SrCu3SO3 (Pm)

SrCu3SO3 was modelled from SrCu3O4 (Cmmm; itself a constructed crystal) by replacing 25% of the O by S in an ordered pattern.

Structure relaxed by r2SCAN in our DFT code. Relaxed separately: PBEsol (our DFT code) and the machine-learned potential MACE-MPA-0.

Computing times, on virtual CPUs of a shared AMD EPYC server
Method | k-points | One run
r2SCAN (our DFT code) | 7×7×10 | 3.2 min on 1 CPU
r2SCAN (GPAW) | 7×7×10 | not given
PBEsol (our DFT code) | 7×7×10 | 2 min on 1 CPU
r2SCAN+D3(BJ)-ATM (our DFT code) | 7×7×10 | 1.9 min on 1 CPU
MACE-MPA-0 | n/a | under 1 s on 1 CPU
PBEsol+DMFT (w2dynamics) | 8×6×6 | not given
One run is the wall time to compute the 8-atom cell from scratch, at fixed geometry with those k-points, plus any analysis of its bands, orbitals and charges, which differs between methods. DMFT's k-points and times are for primitive cells, which can have fewer atoms, and one run covers its bands and all the iterations of its loop.

A machine-learned potential finds that this structure, once disturbed, distorts and gains at least 56 meV per atom. Relaxed with r2SCAN (GPAW) in place of r2SCAN (our DFT code), this cell has proportions that differ by 3%, so its geometry is uncertain. The formation energy's elemental references include the S8 molecule. The density of states is a broadened average over interpolated bands, and can be 20% or more from the value at the Fermi level itself.

Property | r2SCAN | PBEsol | MACE-MPA-0
Formation energy (eV/atom) | −1.041 | −0.923 | −0.979
Volume per atom (Å³) | 15.91 | 15.80 | 15.85
Density of states within 0.4 eV of E_F (states/eV per atom) | 0.28 | 0.29 | n/a

It has no band gap in r2SCAN. The hybrid HSE06 in our DFT code has no result, as it relaxes the crystal to another structure. The hybrid HSE06 in the program VASP has no result, as it failed a test of convergence. Dynamical mean-field theory (PBEsol+DMFT in w2dynamics; U = 9.4 eV and J = 0.98 eV on Cu d; a static U of 8 eV on O p and 3 eV on S p) describes the paramagnet at 600 K. Such results depend on U and J, and some true Mott insulators stay metals. The paramagnet is a Fermi liquid. It has a mass enhancement of 2.5 and no large unscreened d moment. These are doubtful, since the loop parted the Cu sites' d counts by 0.6 electrons, which may be an artefact of its fixed density.

At 0 K, r2SCAN finds no imaginary vibration at the zone centre, though PBEsol finds it unstable against strain.

{"space_group": "Pm (No. 6)", "abc_angstrom": [5.649, 3.911, 6.241], "angles": [90, 112.64, 90], "sites": [["S", "1b", 0.8888, 0.5, 0.2422], ["O", "1b", 0.1153, 0.5, 0.748], ["O", "1b", 0.6101, 0.5, 0.7536], ["O", "1b", 0.4096, 0.5, 0.2848], ["Cu", "1b", 0.4772, 0.5, 0.0003], ["Cu", "1b", 0.2652, 0.5, 0.5147], ["Cu", "1b", 0.7517, 0.5, 0.5187], ["Sr", "1a", 0.9821, 0, 0.9376]]}